Relaxed structures: I4/mcm Ta2Ni(110) on Pmmn Cu3Al(001)

2 cells of Ta2Ni(110) on 2 of Cu3Al(001), with [1-1-1] along [010]; the film is strained by +3.0% and −2.0% in the plane and −0.1% along its normal. The learned potential PET-MAD placed the film on the substrate, for up to three pairs of terminations. DFT then relaxed up to 6 Å on each side of the interface, with the rest of the substrate held and the rest of the film rigid, and the same atoms of each slab alone.

The interface (12 Al, 36 Cu, 12 Ni and 24 Ta atoms), relaxed in r2SCAN+rVV10:
84
Lattice="0 5.0961 0 -8.3503 0 0 0 0 38.4" pbc="T T F"
Cu -6.265 3.83 6.85
Cu -2.089 3.83 6.85
Cu -6.264 1.264 6.851
Cu -2.089 1.264 6.851
Al -4.176 2.549 7.372
Al -0.001 2.549 7.372
Cu -4.175 5.094 7.452
Cu 0 5.094 7.452
Al -6.261 0 8.993
Al -2.086 0 8.993
Cu -6.263 2.547 9.008
Cu -2.087 2.547 9.008
Cu -4.175 1.281 9.699
Cu 0 1.281 9.699
Cu -4.176 3.815 9.7
Cu -0.001 3.815 9.7
Cu -6.263 1.276 11.179
Cu -2.087 1.276 11.179
Cu -6.263 3.819 11.177
Cu -2.088 3.819 11.177
Cu -4.175 0 11.908
Cu 0 0 11.908
Al -4.175 2.548 11.92
Al 0 2.548 11.92
Al -6.263 0 13.373
Al -2.088 0 13.373
Cu -6.263 2.548 13.386
Cu -2.088 2.548 13.386
Cu -4.175 1.264 14.126
Cu 0.001 1.284 14.118
Cu -4.176 3.813 14.118
Cu 0 3.834 14.125
Cu -6.297 1.285 15.626
Cu -2.054 1.281 15.624
Cu -6.23 3.819 15.627
Cu -2.122 3.823 15.624
Cu -4.176 0.025 16.293
Al -4.176 2.473 16.326
Al -0.001 2.629 16.323
Cu -0.001 5.076 16.294
Al -6.263 0.01 17.854
Al -2.09 0.009 17.867
Cu -6.266 2.558 17.934
Cu -2.088 2.558 17.912
Cu -0.002 1.301 18.312
Cu -4.177 3.806 18.313
Cu -4.174 1.256 19.009
Cu -0.003 3.854 19.009
Ta -6.827 1.253 20.418
Ta -1.53 1.33 20.413
Ta -2.649 3.806 20.414
Ta -5.701 3.883 20.419
Ta -4.177 1.294 21.672
Ta -0.002 3.842 21.672
Ni -0.003 1.295 22.489
Ni -4.176 3.843 22.49
Ni -2.089 0.021 22.574
Ni -6.264 2.569 22.575
Ta -6.264 0.021 23.301
Ta -2.089 2.569 23.302
Ta -3.535 0.063 24.709
Ta -4.818 2.531 24.708
Ta -7.711 2.608 24.708
Ta -0.643 5.076 24.709
Ta -6.264 0.022 26.087
Ta -2.089 2.57 26.087
Ni -2.089 0.022 26.866
Ni -0.002 1.296 26.889
Ni -6.264 2.57 26.866
Ni -4.178 3.844 26.889
Ta -4.176 1.297 27.642
Ta -0.001 3.845 27.642
Ta -6.918 1.248 29.021
Ta -1.441 1.342 29.02
Ta -2.743 3.796 29.021
Ta -5.616 3.89 29.02
Ta -4.178 1.298 30.353
Ta -0.003 3.846 30.353
Ni -2.094 0.02 31.242
Ni -0.004 1.294 31.207
Ni -6.269 2.568 31.242
Ni -4.179 3.842 31.207
Ta -6.264 0.021 31.666
Ta -2.089 2.569 31.666

The strained slab of I4/mcm Ta2Ni(110) alone (12 Ni and 24 Ta atoms), relaxed in r2SCAN+rVV10:
36
Lattice="0 5.0961 0 -8.3503 0 0 0 0 25.6" pbc="T T F"
Ta -6.906 1.239 7.173
Ta -1.452 1.379 7.173
Ta -2.731 3.787 7.173
Ta -5.627 3.927 7.173
Ta -4.178 1.309 8.206
Ta -0.003 3.857 8.206
Ni -0.004 1.308 9.207
Ni -4.179 3.857 9.207
Ni -2.091 0.035 9.26
Ni -6.266 2.583 9.26
Ta -6.266 0.035 9.975
Ta -2.091 2.583 9.975
Ta -3.536 0.074 11.393
Ta -4.821 2.543 11.393
Ta -7.712 2.622 11.393
Ta -0.645 5.091 11.393
Ta -6.266 0.035 12.775
Ta -2.091 2.583 12.775
Ni -2.091 0.035 13.555
Ni -0.004 1.309 13.576
Ni -6.266 2.583 13.555
Ni -4.179 3.857 13.576
Ta -4.178 1.31 14.33
Ta -0.002 3.858 14.33
Ta -6.92 1.261 15.709
Ta -1.442 1.355 15.708
Ta -2.745 3.809 15.709
Ta -5.618 3.903 15.708
Ta -4.18 1.311 17.041
Ta -0.005 3.859 17.041
Ni -2.096 0.033 17.93
Ni -0.005 1.307 17.895
Ni -6.271 2.581 17.93
Ni -4.181 3.855 17.895
Ta -6.266 0.034 18.354
Ta -2.091 2.582 18.354

The interface (12 Al, 36 Cu, 12 Ni and 24 Ta atoms), relaxed in r2SCAN+rVV10:
84
Lattice="0 5.0961 0 -8.3503 0 0 0 0 38.4" pbc="T T F"
Al -6.263 5.094 6.823
Al -2.088 5.094 6.823
Cu -6.261 2.546 6.868
Cu -2.086 2.546 6.868
Cu -4.175 1.275 7.468
Cu 0 1.275 7.468
Cu -8.349 3.814 7.469
Cu -4.174 3.814 7.469
Cu -6.264 1.273 9.014
Cu -2.089 1.273 9.014
Cu -6.262 3.821 9.014
Cu -2.087 3.821 9.014
Al -4.176 2.548 9.723
Al -0.001 2.548 9.723
Cu -4.176 5.095 9.7
Cu 0 5.095 9.7
Al -6.263 0 11.208
Al -2.088 0 11.208
Cu -6.263 2.546 11.205
Cu -2.087 2.546 11.205
Cu -4.175 1.27 11.94
Cu 0 1.27 11.94
Cu -4.175 3.826 11.94
Cu 0 3.826 11.94
Cu -6.263 1.278 13.389
Cu -2.088 1.278 13.389
Cu -6.263 3.818 13.389
Cu -2.088 3.818 13.389
Cu -4.175 0 14.111
Cu 0 0 14.125
Al -4.175 2.548 14.123
Al 0 2.548 14.142
Al -6.297 0.002 15.646
Al -2.053 5.094 15.646
Cu -6.231 2.548 15.664
Cu -2.119 2.548 15.664
Cu -4.175 1.22 16.303
Cu 0 1.328 16.342
Cu 0 3.768 16.343
Cu -4.176 3.876 16.302
Cu -6.261 1.279 17.928
Cu -2.089 1.273 17.919
Cu -6.26 3.823 17.92
Cu -2.089 3.818 17.927
Cu 0 0.001 18.296
Al -4.175 2.549 18.276
Cu -4.175 0.001 19.026
Al 0 2.549 18.962
Ta -1.514 0.018 20.403
Ta -6.836 5.071 20.403
Ta -2.636 2.503 20.458
Ta -5.713 2.587 20.459
Ta 0 2.545 21.731
Ta -4.175 5.093 21.683
Ni -4.175 2.545 22.521
Ni 0 5.093 22.5
Ni -6.259 1.257 22.598
Ni -2.09 3.832 22.598
Ta -2.09 1.268 23.328
Ta -6.26 3.822 23.329
Ta -4.817 1.231 24.734
Ta -7.709 1.31 24.73
Ta -0.64 3.78 24.73
Ta -3.533 3.859 24.734
Ta -2.087 1.271 26.112
Ta -6.262 3.819 26.112
Ni -6.262 1.272 26.891
Ni -4.175 2.546 26.913
Ni -2.087 3.82 26.891
Ni 0 5.093 26.913
Ta -8.349 2.546 27.667
Ta -4.174 5.094 27.667
Ta -1.439 0.043 29.045
Ta -2.741 2.498 29.046
Ta -5.614 2.591 29.045
Ta -6.916 5.046 29.046
Ta -0.001 2.547 30.378
Ta -4.176 5.095 30.378
Ni -4.177 2.543 31.232
Ni -0.001 5.091 31.232
Ni -6.267 1.269 31.267
Ni -2.092 3.817 31.267
Ta -2.087 1.271 31.691
Ta -6.262 3.819 31.691

The interface (12 Al, 36 Cu, 12 Ni and 24 Ta atoms), relaxed in r2SCAN+rVV10:
84
Lattice="0 5.0961 0 -8.3503 0 0 0 0 38.4" pbc="T T F"
Cu -6.261 2.546 7.013
Cu -2.086 2.546 7.013
Al -6.263 5.094 6.968
Al -2.088 5.094 6.968
Cu -4.175 1.275 7.614
Cu 0 1.275 7.614
Cu -8.349 3.814 7.614
Cu -4.174 3.814 7.614
Cu -6.264 1.273 9.16
Cu -2.089 1.273 9.16
Cu -6.262 3.821 9.16
Cu -2.087 3.821 9.16
Cu -4.176 5.095 9.845
Cu 0 5.095 9.845
Al -4.176 2.548 9.868
Al -0.001 2.548 9.868
Al -6.263 0 11.353
Al -2.088 0 11.353
Cu -6.263 2.546 11.35
Cu -2.087 2.546 11.35
Cu -4.175 1.27 12.085
Cu 0 1.27 12.085
Cu -4.175 3.826 12.085
Cu 0 3.826 12.085
Cu -6.263 1.278 13.535
Cu -2.088 1.278 13.535
Cu -6.263 3.818 13.535
Cu -2.088 3.818 13.535
Cu -4.162 0 14.289
Cu -0.014 0 14.292
Al -8.343 2.547 14.313
Al -4.183 2.549 14.314
Al -6.262 0.002 15.716
Al -2.09 0.003 15.782
Cu -2.086 2.546 15.785
Cu -6.265 2.554 15.771
Cu -4.173 1.274 16.551
Cu 0 1.269 16.558
Cu -8.349 3.83 16.552
Cu -4.181 3.824 16.555
Cu -6.263 1.257 17.92
Cu -6.263 3.86 17.946
Cu -2.084 1.305 18.026
Cu -2.095 3.801 17.992
Cu -4.039 0.021 18.802
Al -4.373 2.513 18.843
Al -8.16 2.577 18.816
Cu -0.152 5.062 18.84
Ta -6.266 0.063 20.273
Ta -2.088 2.62 20.375
Ni -2.099 0.063 20.589
Ni -6.271 2.604 20.575
Ni -0.009 1.328 20.889
Ni -4.186 3.859 20.891
Ta -4.175 1.293 21.679
Ta -0.006 3.902 21.68
Ta -6.897 1.297 22.991
Ta -1.459 1.358 23.017
Ta -2.733 3.841 23.017
Ta -5.645 3.903 22.991
Ta -4.186 1.325 24.423
Ta -0.005 3.878 24.424
Ni -2.096 0.053 25.213
Ni -0.008 1.327 25.191
Ni -6.271 2.601 25.213
Ni -4.183 3.876 25.191
Ta -6.27 0.052 25.994
Ta -2.095 2.6 25.994
Ta -3.538 0.11 27.339
Ta -4.829 2.547 27.339
Ta -7.713 2.658 27.339
Ta -0.654 5.095 27.339
Ta -6.27 0.05 28.773
Ta -2.095 2.598 28.773
Ni -2.093 0.051 29.476
Ni -0.006 1.325 29.491
Ni -6.268 2.599 29.476
Ni -4.181 3.873 29.491
Ta -4.18 1.326 30.513
Ta -0.005 3.874 30.513
Ta -6.894 1.233 31.515
Ta -1.466 1.423 31.518
Ta -2.719 3.781 31.515
Ta -5.641 3.971 31.518

The strained slab of I4/mcm Ta2Ni(110) alone (12 Ni and 24 Ta atoms), relaxed in r2SCAN+rVV10:
36
Lattice="0 5.0961 0 -8.3503 0 0 0 0 25.6" pbc="T T F"
Ta -6.276 0.065 7.191
Ta -2.101 2.613 7.191
Ni -2.101 0.065 7.618
Ni -6.276 2.613 7.618
Ni -0.013 1.339 7.667
Ni -4.189 3.887 7.667
Ta -4.188 1.339 8.52
Ta -0.013 3.887 8.52
Ta -6.921 1.296 9.849
Ta -1.456 1.382 9.849
Ta -2.746 3.844 9.849
Ta -5.631 3.93 9.849
Ta -4.189 1.34 11.263
Ta -0.013 3.888 11.263
Ni -2.101 0.065 12.049
Ni -0.013 1.34 12.027
Ni -6.277 2.613 12.049
Ni -4.188 3.888 12.027
Ta -6.275 0.065 12.83
Ta -2.1 2.612 12.83
Ta -0.659 0.011 14.175
Ta -3.543 0.122 14.175
Ta -4.834 2.559 14.175
Ta -7.718 2.67 14.175
Ta -6.275 0.062 15.609
Ta -2.1 2.61 15.609
Ni -2.099 0.063 16.311
Ni -0.011 1.337 16.327
Ni -6.274 2.611 16.311
Ni -4.186 3.885 16.327
Ta -4.186 1.338 17.349
Ta -0.01 3.886 17.349
Ta -6.899 1.245 18.351
Ta -1.472 1.435 18.354
Ta -2.724 3.793 18.351
Ta -5.647 3.983 18.354
